Relaxed structures from a DFT study of Ni at the coincidence interface of Rh(111) with β-Si3N4(0001)

They can include metastable forms and reference structures, such as a clean host or a free molecule. Learned potentials proposed many of the starting structures, and made any amorphous part.

A periodic cell (N96NiRh124Si72, net moment 2.8 μB), relaxed in r2SCAN with the first 67 atoms held:
293
Lattice="13.4368 0 0 -6.7184 11.6366 0 0 0 22.7301" pbc="T T T"
Rh 10.272 2.327 1.402
Rh 6.217 4.758 1.366
Rh -0.51 6.887 1.366
Rh 3.595 9.337 1.402
Rh -5.709 11.634 1.366
Rh -0.433 11.614 1.402
Rh -0.466 2.345 1.535
Rh 4.921 2.306 1.535
Rh 8.904 4.659 1.485
Rh 2.261 6.991 1.535
Rh -1.768 9.264 1.485
Rh 6.298 9.356 1.485
Rh 11.728 0.051 1.618
Rh 7.529 2.377 1.618
Rh 0.896 9.215 1.618
Rh 3.647 0.031 1.661
Rh 8.957 0.002 1.681
Rh 2.267 2.318 1.717
Rh -1.8 4.586 1.661
Rh 0.871 4.637 1.717
Rh 3.578 4.687 1.717
Rh -3.114 6.835 1.651
Rh 4.869 7.025 1.661
Rh 7.474 7.039 1.651
Rh -4.362 9.404 1.651
N 11.208 1.064 20.898
N 2.041 1.397 20.892
N 6.912 1.42 20.898
N 4.489 4.951 20.892
N 0.186 5.294 20.892
N 8.804 5.269 20.897
N -2.246 8.872 20.897
N 6.876 9.138 20.897
N 2.033 9.158 20.898
Si 5.164 1.6 20.961
Si -1.199 2.488 20.961
Si 9.484 3.67 20.998
Si -1.53 5.523 21.014
Si 5.545 6.323 21.014
Si 2.751 7.554 20.961
Si 5.152 9.348 20.998
Si -1.201 10.26 20.998
Si -4.018 11.432 21.014
N -2.229 3.908 21.07
N 4.496 7.736 21.07
N -2.269 11.634 21.07
N 2.239 3.881 22.198
N 8.957 0.002 22.286
Si 10.708 0.246 22.33
Si 7.87 1.396 22.33
Si 1.521 2.25 22.301
N -0.155 2.424 22.279
N 4.697 2.535 22.279
Si 4.01 4.075 22.301
Si 1.185 5.318 22.301
N 2.175 6.682 22.279
N -4.48 7.76 22.282
Si 1.574 10 22.33
N 9.006 2.753 22.417
Si 8.342 6.039 22.371
N 6.59 6.101 22.415
N -1.86 6.539 22.415
Si -2.683 8.087 22.371
Si 7.775 9.152 22.371
N 4.597 10.22 22.417
N -0.169 10.305 22.417
N -4.733 10.638 22.415
Rh 6.286 1.532 3.69
Rh 11.618 1.55 3.692
Rh -3.103 8.518 3.749
Rh 2.253 8.557 3.689
Rh 0.884 1.533 3.765
Rh 3.633 1.551 3.827
Rh 8.956 1.563 3.796
Rh -0.469 3.838 3.828
Rh 4.95 3.88 3.764
Rh 7.605 3.888 3.808
Rh 10.298 3.858 3.804
Rh -1.782 6.191 3.791
Rh 0.884 6.225 3.766
Rh 3.561 6.246 3.827
Rh 6.254 6.203 3.794
Rh 8.927 6.185 3.751
Rh -0.452 8.518 3.801
Rh 4.911 8.55 3.797
Rh 7.61 8.571 3.751
Rh -4.473 10.877 3.792
Rh -1.771 10.865 3.799
Rh 0.885 10.853 3.799
Rh 3.595 10.857 3.801
Rh 6.285 10.866 3.807
Rh 2.242 3.876 3.877
Rh -4.479 7.758 5.884
Rh 2.223 0.789 5.952
Rh 4.952 0.788 5.976
Rh 7.622 0.787 5.954
Rh 10.313 0.767 5.953
Rh 12.973 0.78 5.98
Rh 0.875 3.105 6.016
Rh 3.594 3.083 6.017
Rh 6.278 3.086 5.984
Rh 8.966 3.111 5.995
Rh 11.642 3.076 5.994
Rh -0.429 5.437 5.953
Rh 2.253 5.448 6.012
Rh 4.924 5.409 5.955
Rh 7.605 5.426 5.966
Rh 10.295 5.431 5.967
Rh -1.783 7.752 5.965
Rh 0.905 7.764 5.964
Rh 3.565 7.775 5.988
Rh 6.276 7.764 5.963
Rh -5.819 10.094 5.971
Rh -3.13 10.079 5.965
Rh -0.458 10.085 5.99
Rh 2.222 10.082 5.958
Rh 4.932 10.075 5.992
Rh 0.876 0.009 8.135
Rh 3.559 0.029 8.098
Rh 6.279 0.041 8.146
Rh 6.274 4.627 8.136
Rh -1.748 4.669 8.102
Rh 4.92 6.943 8.098
Rh -3.171 7.004 8.135
Rh -0.424 6.999 8.131
Rh 7.654 7.004 8.132
Rh -4.474 9.263 8.135
Rh 2.237 11.633 8.133
Rh 2.232 2.322 8.168
Rh 10.341 2.302 8.159
Rh 7.654 2.367 8.202
Rh 3.591 4.644 8.161
Rh 0.904 4.67 8.166
Rh 8.995 4.67 8.182
Rh -1.815 9.336 8.185
Rh 0.841 9.325 8.183
Rh 3.544 9.291 8.16
Rh 6.268 9.27 8.18
Rh 4.946 11.584 8.194
Rh -0.424 2.324 8.274
Rh 4.928 2.336 8.277
Rh 2.228 6.972 8.27
Rh 6.338 6.198 10.184
Rh -1.813 6.277 10.187
Rh -4.508 10.807 10.182
Rh 9.015 1.544 10.322
Rh 10.475 3.846 10.297
Rh 2.247 3.872 10.298
Rh 4.812 8.406 10.295
Rh 2.114 8.649 10.349
Rh 3.564 10.82 10.326
Ni 0.885 10.891 10.262
Rh -1.815 11.006 10.296
Rh 11.646 1.406 10.363
Rh 6.43 1.577 10.359
Rh -0.496 8.613 10.436
Rh 6.272 10.78 10.447
Rh 0.938 1.471 10.51
Rh 3.557 1.693 10.505
Rh -0.29 3.834 10.519
Rh 4.991 3.932 10.517
Rh 7.691 3.903 10.463
Rh 3.481 6.091 10.512
Rh 0.817 6.224 10.511
Rh 8.992 6.208 10.457
Rh 7.598 8.499 10.47
Rh -3.148 8.56 10.469
N 2.073 1.364 12.282
Si 9.308 3.694 12.33
N 4.489 4.992 12.275
N 0.139 5.273 12.276
N 8.627 5.276 12.284
Si -1.585 5.559 12.317
Si 5.59 6.347 12.313
N -2.21 8.719 12.305
N 6.963 9.271 12.289
Si 5.253 9.483 12.326
Si -1.169 10.078 12.337
Si -4.026 11.37 12.316
N 11.229 1.213 12.388
N 6.768 1.383 12.392
Si 5.081 1.565 12.363
Si -1.195 2.582 12.368
N 11.075 3.95 12.384
Si 2.809 7.499 12.355
N 4.583 7.824 12.378
N 2.133 9.061 12.378
N -2.244 11.503 12.381
N 8.951 -0.001 13.608
N 2.233 3.878 13.586
Si 10.693 0.243 13.674
Si 7.871 1.387 13.676
Si 1.554 2.277 13.678
Si 3.959 4.089 13.677
Si 1.187 5.268 13.676
Si 8.221 6.163 13.711
N 8.942 7.752 13.673
Si -2.759 7.92 13.724
Si 7.935 9.178 13.714
Si 1.571 10.007 13.67
N -0.181 10.15 13.745
N -0.179 2.508 13.771
N 4.625 2.474 13.77
N 8.875 2.828 13.755
N -2.043 6.347 13.787
N 6.504 6.344 13.781
N 2.249 6.655 13.764
N 4.724 10.291 13.752
N -4.486 10.576 13.784
N 4.479 4.91 15.15
N 11.193 1.042 15.167
N 2.004 1.417 15.151
N 6.929 1.419 15.168
Si 5.187 1.613 15.184
Si -1.204 2.453 15.186
Si 9.43 3.685 15.177
N 11.186 3.868 15.157
N 0.218 5.309 15.15
N 8.716 5.294 15.161
Si -1.534 5.475 15.196
Si 5.499 6.344 15.193
Si 2.718 7.57 15.18
N 4.467 7.769 15.153
N -2.238 8.786 15.167
N 2.015 9.175 15.163
N 6.936 9.192 15.164
Si 5.186 9.382 15.176
Si -1.197 10.206 15.175
Si -3.984 11.452 15.194
N -2.234 11.635 15.154
N 8.953 0 16.589
Si 10.699 0.193 16.598
Si 7.914 1.416 16.598
Si 1.526 2.268 16.595
N -0.225 2.442 16.621
N 4.709 2.467 16.621
N 8.937 2.85 16.626
N 2.235 3.879 16.579
Si 3.984 4.07 16.594
Si 1.195 5.299 16.594
Si 8.242 6.148 16.606
N -2.01 6.341 16.635
N 6.489 6.324 16.631
N 2.221 6.729 16.619
N 8.953 7.757 16.606
Si -2.735 7.947 16.611
Si 7.914 9.177 16.607
Si 1.529 10.028 16.595
N -0.225 10.196 16.622
N 4.711 10.226 16.625
N -4.494 10.609 16.634
N 11.208 1.027 18.045
N 1.998 1.409 18.04
N 6.939 1.439 18.046
N 4.495 4.909 18.04
N 0.216 5.321 18.04
N 8.719 5.289 18.049
N 1.998 9.172 18.043
N 4.475 -0.001 18.086
Si 5.185 1.609 18.062
Si -1.205 2.461 18.062
Si 9.447 3.688 18.073
N 11.194 3.881 18.087
Si -1.536 5.493 18.087
Si 5.52 6.34 18.085
Si 2.728 7.569 18.06
N 4.478 7.758 18.085
N -2.226 8.789 18.051
N 6.934 9.197 18.05
Si 5.182 9.367 18.073
Si -1.203 10.22 18.073
Si -3.993 11.442 18.086
N 8.956 0.001 19.508
Si 10.705 0.184 19.481
Si 7.923 1.424 19.48
Si 1.523 2.269 19.476
N -0.227 2.452 19.494
N 4.707 2.459 19.494
N 8.96 2.844 19.524
N 2.238 3.88 19.489
Si 3.991 4.066 19.476
Si 1.2 5.306 19.476
Si 8.256 6.145 19.492
N 6.507 6.319 19.532
N -2.009 6.358 19.533
N 2.233 6.729 19.493
N 8.956 7.759 19.514
Si -2.734 7.96 19.494
Si 7.908 9.172 19.493
Si 1.522 10.031 19.479
N -0.226 10.22 19.523
N 4.697 10.213 19.524
N -4.504 10.6 19.533

A slab (N96NiRh124Si72, net moment 5.5 μB), relaxed in r2SCAN with the first 67 atoms held:
293
Lattice="13.4368 0 0 -6.7184 11.6366 0 0 0 34" pbc="T T F"
N 11.208 1.063 15.329
N 2.041 1.396 15.323
N 6.912 1.42 15.329
N 4.489 4.951 15.323
N 0.187 5.293 15.323
N 8.804 5.268 15.328
N -2.246 8.872 15.328
N 6.876 9.137 15.328
N 2.033 9.157 15.329
Si 5.164 1.599 15.392
Si -1.199 2.487 15.392
Si 9.484 3.669 15.429
Si -1.53 5.523 15.445
Si 5.546 6.323 15.445
Si 2.751 7.554 15.392
Si 5.152 9.348 15.429
Si -1.201 10.26 15.429
Si -4.018 11.432 15.445
N -2.229 3.907 15.501
N 4.496 7.736 15.501
N -2.269 11.634 15.501
N 2.239 3.88 16.629
N 8.957 0.001 16.717
Si 1.521 2.249 16.732
N -0.155 2.424 16.71
N 4.697 2.535 16.71
Si 4.01 4.074 16.732
Si 1.185 5.317 16.732
N 2.175 6.682 16.71
N -4.48 7.759 16.713
Si 10.708 0.245 16.761
Si 7.87 1.396 16.761
N 9.006 2.753 16.848
Si 8.342 6.039 16.802
N 6.59 6.101 16.846
N -1.86 6.539 16.846
Si -2.683 8.087 16.802
Si 7.775 9.151 16.802
Si 1.574 9.999 16.761
N 4.597 10.22 16.848
N -0.169 10.304 16.848
N -4.733 10.638 16.846
Rh 6.217 4.757 18.527
Rh -0.51 6.887 18.527
Rh -5.709 11.633 18.527
Rh 10.272 2.327 18.563
Rh 8.904 4.658 18.646
Rh -1.767 9.263 18.646
Rh 3.595 9.336 18.563
Rh 6.298 9.356 18.646
Rh -0.433 11.614 18.563
Rh -0.466 2.344 18.696
Rh 4.921 2.306 18.696
Rh 2.261 6.99 18.696
Rh 3.647 0.03 18.823
Rh 8.957 0.001 18.842
Rh 11.728 0.05 18.779
Rh 7.529 2.376 18.779
Rh -1.799 4.586 18.823
Rh -3.114 6.835 18.813
Rh 4.869 7.025 18.823
Rh 7.474 7.038 18.813
Rh 0.896 9.214 18.779
Rh -4.362 9.404 18.813
Rh 2.267 2.317 18.878
Rh 0.871 4.637 18.878
Rh 3.578 4.686 18.878
N 4.478 -0.001 6.501
N -2.242 3.881 6.501
N 4.48 7.76 6.501
N 11.189 1.039 6.701
N 2.023 1.425 6.703
N 6.942 1.415 6.701
N 4.473 4.921 6.703
N 0.22 5.295 6.703
N 8.74 5.308 6.707
N -2.248 8.796 6.707
N 2.022 9.186 6.701
N 6.943 9.173 6.707
Si 5.36 1.446 6.943
Si 12.006 2.394 6.943
Si 2.786 7.801 6.943
Si 2.787 0.04 6.951
Si 9.503 3.922 6.95
Si -1.361 5.325 6.951
Si 5.29 6.274 6.952
Si 5.361 9.204 6.95
Si -1.43 10.15 6.95
N 8.957 0.001 8.094
Si 10.698 0.184 8.064
Si 7.929 1.417 8.064
Si 1.528 2.28 8.064
N 2.239 3.88 8.096
Si 3.98 4.064 8.064
Si 1.209 5.296 8.064
Si 8.245 6.16 8.071
N -4.48 7.759 8.103
Si -2.739 7.942 8.071
Si 7.929 9.175 8.071
Si 1.527 10.039 8.064
N 4.666 2.42 8.159
N -0.239 2.508 8.159
N 9.008 2.833 8.166
N -2.054 6.299 8.169
N 6.48 6.388 8.169
N 2.29 6.712 8.159
N 4.666 10.178 8.166
N -0.239 10.266 8.166
N -4.428 10.589 8.169
N 4.478 0.001 9.572
N 11.226 0.994 9.583
N 1.965 1.417 9.584
N 6.963 1.469 9.583
Si 5.214 1.614 9.627
Si -1.211 2.437 9.627
Si 9.432 3.711 9.636
N -2.241 3.88 9.572
N 4.508 4.874 9.584
N 0.243 5.348 9.584
N 8.683 5.297 9.59
Si -1.506 5.494 9.639
Si 5.509 6.316 9.639
Si 2.714 7.59 9.627
N 4.479 7.759 9.572
N -2.211 8.752 9.59
N 1.964 9.177 9.583
N 6.962 9.227 9.59
Si 5.214 9.372 9.636
Si -1.211 10.194 9.636
Si -4.005 11.467 9.639
N 8.957 0.001 11.034
Si 10.702 0.186 11.024
Si 7.925 1.42 11.024
Si 1.527 2.274 11.025
N 2.239 3.88 11.037
Si 3.985 4.066 11.025
Si 1.204 5.299 11.025
Si 8.246 6.154 11.033
N -4.48 7.759 11.044
Si -2.735 7.946 11.033
Si 7.923 9.177 11.033
Si 1.526 10.034 11.024
N -0.227 2.454 11.05
N 4.707 2.458 11.05
N 8.956 2.85 11.063
N -2.012 6.338 11.067
N 6.493 6.332 11.067
N 2.237 6.729 11.05
N -0.228 10.212 11.063
N 4.706 10.215 11.063
N -4.483 10.606 11.067
N 4.475 -0.001 12.518
N 11.214 1.024 12.472
N 1.995 1.408 12.472
N 6.943 1.444 12.472
Si 5.189 1.607 12.495
Si -1.205 2.461 12.495
Si 9.451 3.693 12.512
N -2.24 3.884 12.518
N 4.501 4.905 12.472
N 0.22 5.327 12.472
N 8.72 5.291 12.479
Si -1.53 5.494 12.52
Si 5.521 6.337 12.52
Si 2.732 7.572 12.495
N 4.481 7.757 12.518
N -2.224 8.787 12.48
N 1.996 9.172 12.472
N 6.939 9.199 12.48
Si 5.189 9.364 12.512
Si -1.205 10.22 12.513
Si -3.993 11.446 12.521
N 8.957 0.001 13.94
Si 10.706 0.185 13.911
Si 7.924 1.424 13.911
Si 1.523 2.269 13.908
N -0.227 2.453 13.924
N 4.707 2.458 13.924
N 2.239 3.88 13.927
Si 3.992 4.066 13.908
Si 1.202 5.305 13.908
Si 8.258 6.146 13.924
N 2.236 6.729 13.924
N -4.48 7.759 13.947
Si -2.733 7.96 13.924
Si 7.91 9.171 13.924
Si 1.524 10.032 13.911
N 8.962 2.843 13.956
N 6.508 6.32 13.964
N -2.008 6.358 13.964
N -0.225 10.221 13.956
N 4.698 10.213 13.956
N -4.502 10.599 13.964
Rh 11.619 1.545 20.849
Rh 2.249 8.556 20.849
Rh 0.893 1.525 20.924
Rh 6.284 1.528 20.851
Rh 4.95 3.886 20.921
Rh 10.284 3.853 20.95
Rh 0.876 6.217 20.921
Rh 8.921 6.186 20.913
Rh -3.104 8.508 20.91
Rh 4.915 8.555 20.948
Rh 7.615 8.569 20.911
Rh 3.627 1.543 20.982
Rh 8.952 1.556 20.957
Rh -0.48 3.837 20.98
Rh 2.239 3.871 21.035
Rh 7.598 3.892 20.961
Rh -1.787 6.185 20.961
Rh 3.564 6.248 20.98
Rh 6.25 6.207 20.962
Rh -0.454 8.509 20.964
Rh 0.888 10.85 20.956
Rh -4.467 10.874 20.963
Rh -1.768 10.857 20.953
Rh 3.592 10.858 20.96
Rh 6.291 10.864 20.966
Rh -0.436 0.775 23.133
Rh 4.936 0.776 23.141
Rh 7.614 0.775 23.127
Rh 10.303 0.767 23.126
Rh 6.264 3.105 23.133
Rh 8.945 3.104 23.14
Rh 11.636 3.083 23.143
Rh -0.45 5.418 23.146
Rh 4.92 5.426 23.147
Rh 7.593 5.434 23.15
Rh 10.29 5.416 23.128
Rh -1.791 7.734 23.149
Rh 0.89 7.745 23.132
Rh 3.572 7.766 23.139
Rh 6.267 7.768 23.126
Rh 8.956 7.754 23.09
Rh -3.123 10.075 23.13
Rh -0.451 10.069 23.142
Rh 2.233 10.079 23.128
Rh 4.938 10.088 23.144
Rh 2.242 0.78 23.157
Rh 0.894 3.093 23.177
Rh 3.576 3.087 23.18
Rh 2.244 5.428 23.167
Rh -5.807 10.092 23.153
Rh 0.896 0.01 25.32
Rh 3.583 0 25.32
Rh 11.643 0.001 25.324
Rh -0.45 2.32 25.309
Ni 2.239 2.321 25.347
Rh 4.924 2.317 25.31
Rh 7.614 2.317 25.32
Rh 10.288 2.319 25.301
Rh -1.801 4.644 25.316
Rh 0.896 4.635 25.334
Rh 3.574 4.64 25.334
Rh 6.268 4.644 25.315
Rh 8.952 4.65 25.315
Rh -3.146 6.973 25.294
Rh -0.447 6.979 25.321
Rh 2.24 6.984 25.312
Rh 4.926 6.987 25.321
Rh 7.615 6.986 25.293
Rh -4.473 9.297 25.294
Rh -1.789 9.297 25.317
Rh 0.9 9.304 25.322
Rh 3.582 9.31 25.303
Rh 6.269 9.302 25.318
Rh -0.446 11.63 25.304
Rh 2.238 11.629 25.31
Rh 0.914 1.561 27.434
Rh 3.562 1.559 27.436
Rh -4.484 10.858 27.45
Rh 6.269 1.545 27.466
Rh 8.953 1.543 27.47
Rh 11.639 1.552 27.466
Rh 2.237 3.85 27.451
Rh -0.46 3.876 27.471
Rh 4.929 3.878 27.465
Rh 7.61 3.879 27.474
Rh 10.297 3.878 27.471
Rh -1.793 6.205 27.457
Rh 0.895 6.203 27.47
Rh 3.584 6.206 27.476
Rh 6.271 6.202 27.456
Rh 8.955 6.207 27.457
Rh -3.141 8.529 27.458
Rh -0.449 8.529 27.478
Rh 2.241 8.53 27.47
Rh 4.924 8.533 27.475
Rh 7.616 8.529 27.459
Rh -1.794 10.858 27.47
Rh 0.895 10.859 27.47
Rh 3.582 10.864 27.47
Rh 6.27 10.861 27.474

A slab (N96NiRh124Si72, net moment 6.6 μB), relaxed in r2SCAN with the first 67 atoms held:
293
Lattice="13.4368 0 0 -6.7184 11.6366 0 0 0 34" pbc="T T F"
N 11.208 1.063 15.329
N 2.041 1.396 15.323
N 6.912 1.42 15.329
N 4.489 4.951 15.323
N 0.187 5.293 15.323
N 8.804 5.268 15.328
N -2.246 8.872 15.328
N 6.876 9.137 15.328
N 2.033 9.157 15.329
Si 5.164 1.599 15.392
Si -1.199 2.487 15.392
Si 9.484 3.669 15.429
Si -1.53 5.523 15.445
Si 5.546 6.323 15.445
Si 2.751 7.554 15.392
Si 5.152 9.348 15.429
Si -1.201 10.26 15.429
Si -4.018 11.432 15.445
N -2.229 3.907 15.501
N 4.496 7.736 15.501
N -2.269 11.634 15.501
N 2.239 3.88 16.629
N 8.957 0.001 16.717
Si 1.521 2.249 16.732
N -0.155 2.424 16.71
N 4.697 2.535 16.71
Si 4.01 4.074 16.732
Si 1.185 5.317 16.732
N 2.175 6.682 16.71
N -4.48 7.759 16.713
Si 10.708 0.245 16.761
Si 7.87 1.396 16.761
N 9.006 2.753 16.848
Si 8.342 6.039 16.802
N 6.59 6.101 16.846
N -1.86 6.539 16.846
Si -2.683 8.087 16.802
Si 7.775 9.151 16.802
Si 1.574 9.999 16.761
N 4.597 10.22 16.848
N -0.169 10.304 16.848
N -4.733 10.638 16.846
Rh 6.217 4.757 18.527
Rh -0.51 6.887 18.527
Rh -5.709 11.633 18.527
Rh 10.272 2.327 18.563
Rh 8.904 4.658 18.646
Rh -1.767 9.263 18.646
Rh 3.595 9.336 18.563
Rh 6.298 9.356 18.646
Rh -0.433 11.614 18.563
Rh -0.466 2.344 18.696
Rh 4.921 2.306 18.696
Rh 2.261 6.99 18.696
Rh 3.647 0.03 18.823
Rh 8.957 0.001 18.842
Rh 11.728 0.05 18.779
Rh 7.529 2.376 18.779
Rh -1.799 4.586 18.823
Rh -3.114 6.835 18.813
Rh 4.869 7.025 18.823
Rh 7.474 7.038 18.813
Rh 0.896 9.214 18.779
Rh -4.362 9.404 18.813
Rh 2.267 2.317 18.878
Rh 0.871 4.637 18.878
Rh 3.578 4.686 18.878
N 4.479 -0.001 6.501
N -2.242 3.881 6.501
N 4.48 7.76 6.501
N 11.189 1.04 6.701
N 2.023 1.425 6.703
N 6.942 1.415 6.701
N 4.473 4.921 6.703
N 0.22 5.295 6.703
N 8.74 5.308 6.707
N -2.248 8.797 6.707
N 2.022 9.186 6.701
N 6.943 9.173 6.707
Si 5.361 1.446 6.943
Si 12.007 2.394 6.943
Si 2.786 7.801 6.943
Si 2.787 0.04 6.951
Si 9.503 3.922 6.95
Si -1.361 5.325 6.951
Si 5.29 6.274 6.952
Si 5.361 9.204 6.95
Si -1.43 10.15 6.95
N 8.957 0.001 8.094
Si 10.698 0.184 8.064
Si 7.929 1.417 8.064
Si 1.528 2.28 8.064
N 2.239 3.88 8.096
Si 3.98 4.064 8.064
Si 1.209 5.296 8.064
Si 8.245 6.16 8.071
N -4.48 7.759 8.103
Si -2.739 7.942 8.071
Si 7.929 9.175 8.071
Si 1.527 10.039 8.064
N 4.666 2.42 8.159
N -0.239 2.508 8.159
N 9.008 2.833 8.166
N -2.054 6.299 8.169
N 6.48 6.388 8.169
N 2.29 6.712 8.159
N 4.666 10.178 8.166
N -0.239 10.266 8.166
N -4.428 10.59 8.169
N 4.478 0.001 9.572
N 11.226 0.994 9.583
N 1.965 1.417 9.584
N 6.963 1.469 9.583
Si 5.214 1.614 9.627
Si -1.211 2.437 9.627
Si 9.432 3.711 9.636
N -2.241 3.88 9.572
N 4.508 4.875 9.584
N 0.243 5.348 9.584
N 8.683 5.297 9.59
Si -1.506 5.494 9.639
Si 5.509 6.316 9.639
Si 2.714 7.59 9.627
N 4.479 7.759 9.572
N -2.211 8.752 9.59
N 1.965 9.177 9.583
N 6.962 9.227 9.59
Si 5.214 9.372 9.636
Si -1.211 10.194 9.636
Si -4.005 11.467 9.639
N 8.957 0.001 11.034
Si 10.702 0.186 11.024
Si 7.925 1.42 11.024
Si 1.527 2.274 11.025
N 2.239 3.88 11.037
Si 3.985 4.067 11.025
Si 1.204 5.299 11.025
Si 8.246 6.154 11.033
N -4.48 7.759 11.044
Si -2.735 7.946 11.033
Si 7.923 9.177 11.033
Si 1.526 10.034 11.024
N -0.227 2.454 11.05
N 4.707 2.458 11.05
N 8.956 2.85 11.063
N -2.012 6.338 11.067
N 6.493 6.333 11.067
N 2.237 6.729 11.05
N -0.227 10.213 11.063
N 4.706 10.215 11.063
N -4.483 10.606 11.067
N 4.475 -0.001 12.518
N 11.214 1.024 12.472
N 1.995 1.408 12.472
N 6.943 1.444 12.472
Si 5.189 1.607 12.495
Si -1.205 2.461 12.495
Si 9.451 3.693 12.513
N -2.24 3.884 12.518
N 4.501 4.905 12.472
N 0.22 5.327 12.472
N 8.72 5.291 12.479
Si -1.53 5.494 12.52
Si 5.521 6.337 12.52
Si 2.732 7.572 12.495
N 4.481 7.757 12.518
N -2.224 8.787 12.48
N 1.996 9.172 12.472
N 6.939 9.199 12.48
Si 5.189 9.364 12.512
Si -1.205 10.22 12.513
Si -3.993 11.446 12.52
N 8.957 0.001 13.94
Si 10.706 0.185 13.911
Si 7.924 1.424 13.911
Si 1.523 2.269 13.908
N -0.227 2.453 13.924
N 4.707 2.458 13.924
N 2.239 3.88 13.927
Si 3.992 4.066 13.908
Si 1.202 5.305 13.908
Si 8.258 6.146 13.924
N 2.236 6.729 13.924
N -4.48 7.759 13.947
Si -2.733 7.96 13.924
Si 7.91 9.171 13.924
Si 1.524 10.032 13.911
N 8.962 2.843 13.956
N 6.509 6.32 13.964
N -2.008 6.358 13.964
N -0.225 10.221 13.956
N 4.698 10.213 13.956
N -4.502 10.6 13.964
Rh 6.285 1.526 20.85
Rh 11.618 1.545 20.848
Rh 2.25 8.556 20.849
Rh 0.889 1.523 20.919
Rh 4.95 3.885 20.918
Rh 0.876 6.219 20.918
Rh 8.921 6.186 20.916
Rh -3.104 8.508 20.915
Rh 4.916 8.555 20.948
Rh 7.617 8.569 20.914
Rh 3.633 1.541 20.976
Rh 8.952 1.556 20.958
Rh -0.479 3.835 20.977
Rh 2.239 3.873 21.033
Rh 7.599 3.891 20.963
Rh 10.286 3.853 20.951
Rh -1.785 6.183 20.966
Rh 3.563 6.25 20.977
Rh 6.248 6.205 20.968
Rh -0.454 8.509 20.964
Rh 0.889 10.849 20.957
Rh -4.467 10.875 20.968
Rh -1.766 10.855 20.953
Rh 3.593 10.857 20.96
Rh 6.291 10.862 20.966
Rh -0.439 0.772 23.131
Rh 2.243 0.772 23.142
Rh 4.941 0.773 23.139
Rh 7.616 0.775 23.129
Rh 10.303 0.767 23.128
Rh 6.265 3.106 23.131
Rh 8.947 3.105 23.143
Rh 11.639 3.084 23.141
Rh -0.451 5.422 23.14
Rh 4.924 5.429 23.14
Rh 10.289 5.417 23.132
Rh 0.889 7.745 23.132
Rh 3.574 7.766 23.139
Rh 6.268 7.77 23.13
Rh 8.957 7.753 23.095
Rh -3.122 10.074 23.133
Rh -0.45 10.068 23.145
Rh 2.234 10.079 23.129
Rh 4.938 10.086 23.146
Rh 0.887 3.099 23.165
Rh 3.585 3.092 23.165
Rh 2.243 5.433 23.163
Rh 7.596 5.434 23.155
Rh -1.791 7.735 23.154
Rh -5.807 10.091 23.157
Rh 0.894 0.002 25.326
Rh 11.645 -0.001 25.323
Rh -0.455 2.32 25.312
Rh 2.242 2.334 25.344
Rh 4.931 2.318 25.312
Rh 7.609 2.318 25.321
Rh 10.296 2.32 25.302
Rh -1.795 4.644 25.324
Rh 0.904 4.64 25.342
Rh 3.57 4.646 25.341
Rh 6.264 4.644 25.324
Rh 8.954 4.649 25.318
Rh -3.142 6.972 25.302
Rh -0.442 6.972 25.325
Rh 2.24 6.982 25.313
Rh 4.924 6.979 25.325
Rh 7.613 6.985 25.301
Rh -4.472 9.301 25.304
Rh -1.79 9.3 25.321
Rh 0.9 9.302 25.322
Rh 3.584 9.308 25.303
Rh 6.272 9.305 25.321
Rh -3.132 11.63 25.326
Rh -0.446 11.629 25.303
Rh 2.239 11.63 25.311
Rh 6.27 1.544 27.471
Rh 8.955 1.545 27.468
Rh 0.9 1.566 27.472
Rh 3.581 1.563 27.476
Rh 11.641 1.552 27.471
Rh -0.437 3.872 27.477
Ni 2.239 3.875 27.473
Rh 4.909 3.873 27.471
Rh 7.612 3.876 27.477
Rh 10.299 3.875 27.475
Rh -1.789 6.202 27.462
Rh 0.906 6.188 27.471
Rh 3.575 6.191 27.476
Rh 6.27 6.199 27.462
Rh 8.956 6.205 27.462
Rh -3.138 8.528 27.463
Rh -0.447 8.527 27.479
Rh 2.243 8.53 27.471
Rh 4.925 8.531 27.475
Rh 7.617 8.528 27.465
Rh -4.482 10.862 27.463
Rh -1.79 10.857 27.475
Rh 0.9 10.857 27.469
Rh 3.58 10.861 27.469
Rh 6.27 10.86 27.477
